Relaxed point defects in ZrC4Al4 (P-3m1)

Each is one defect in a periodic cell, named by the atoms that it adds and removes. Nearby atoms may have rearranged, and its site needn't be the most stable one. Unless it was free, the lattice is the bulk crystal's, which may come from another functional.

One Al vacancy (Al35C36Zr9), relaxed in r2SCAN:
80
Lattice="-10.04 0 0 5.02 -8.6949 0 15.06 -8.6949 10.9581" pbc="T T T"
Zr 3.321 -5.801 0.031
Zr 1.68 -2.959 0.007
Zr -4.997 -2.913 0.002
Zr -9.96 -0.092 0.019
C 1.708 -1.089 1.252
C -0.001 -9.671 1.381
C 3.38 -9.673 1.389
C 1.716 -6.781 1.402
C -3.329 -3.881 1.399
C 0.023 -3.891 1.396
C 3.376 -3.905 1.415
C 5.194 -6.82 1.631
Al 0.1 -7.772 2.283
Al 3.276 -7.805 2.337
Al 1.688 -4.845 2.319
Al -4.999 -4.729 2.348
Al -1.643 -4.731 2.294
Al -6.712 -1.928 2.281
Al -3.331 -1.937 2.292
Al 0.036 -1.948 2.281
C 5.993 -7.274 2.633
C 6.578 -7.629 3.758
C 1.667 -10.617 4.223
C 5.023 -10.603 4.218
C 8.332 -10.578 4.22
C -0.048 -7.722 4.208
C -1.688 -4.826 4.219
C 1.668 -4.825 4.243
C 3.317 -7.727 4.257
C 5.001 -4.789 4.268
Al -0.008 -9.66 4.548
Al 6.668 -9.605 4.524
Al -1.713 -6.75 4.524
Al 3.339 -9.663 4.568
Al 1.642 -6.749 4.573
Al 4.922 -6.695 4.641
Al 0.005 -3.856 4.56
Al -3.353 -3.845 4.574
Al 3.318 -3.83 4.568
Al 6.69 -13.522 6.402
Al 10.032 -13.474 6.412
Al 13.382 -13.516 6.39
Al 5.012 -10.623 6.384
Al 8.358 -10.602 6.386
Al 11.708 -10.614 6.398
Al 3.306 -7.747 6.406
Al 10.017 -7.732 6.388
C 5.017 -12.556 6.716
C 8.349 -12.534 6.734
C 11.718 -12.547 6.72
C 3.345 -9.665 6.721
C 10.033 -9.654 6.706
C 6.679 -9.619 6.68
C 1.647 -6.761 6.721
C 8.333 -6.764 6.685
C 4.991 -6.742 6.716
Al 6.663 -7.702 6.808
Al 15.062 -12.564 8.648
Al 11.745 -12.536 8.642
Al 6.695 -9.732 8.649
Al 10.059 -9.667 8.638
Al 9.972 -15.454 8.687
Al 13.444 -15.458 8.676
Al 16.745 -15.48 8.65
Al 8.385 -12.556 8.663
Al 13.413 -9.676 8.652
C 5.033 -10.65 9.532
C 8.39 -10.633 9.531
C 11.732 -10.634 9.549
C 6.703 -7.738 9.497
C 6.722 -13.561 9.57
C 10.077 -13.546 9.572
C 13.397 -13.547 9.553
C 3.363 -7.74 9.571
C 10.052 -7.734 9.552
Zr 15.136 -14.493 10.931
Zr 11.697 -14.437 10.864
Zr 13.402 -11.604 10.947
Zr 8.362 -8.832 10.933
Zr 11.746 -8.718 10.916
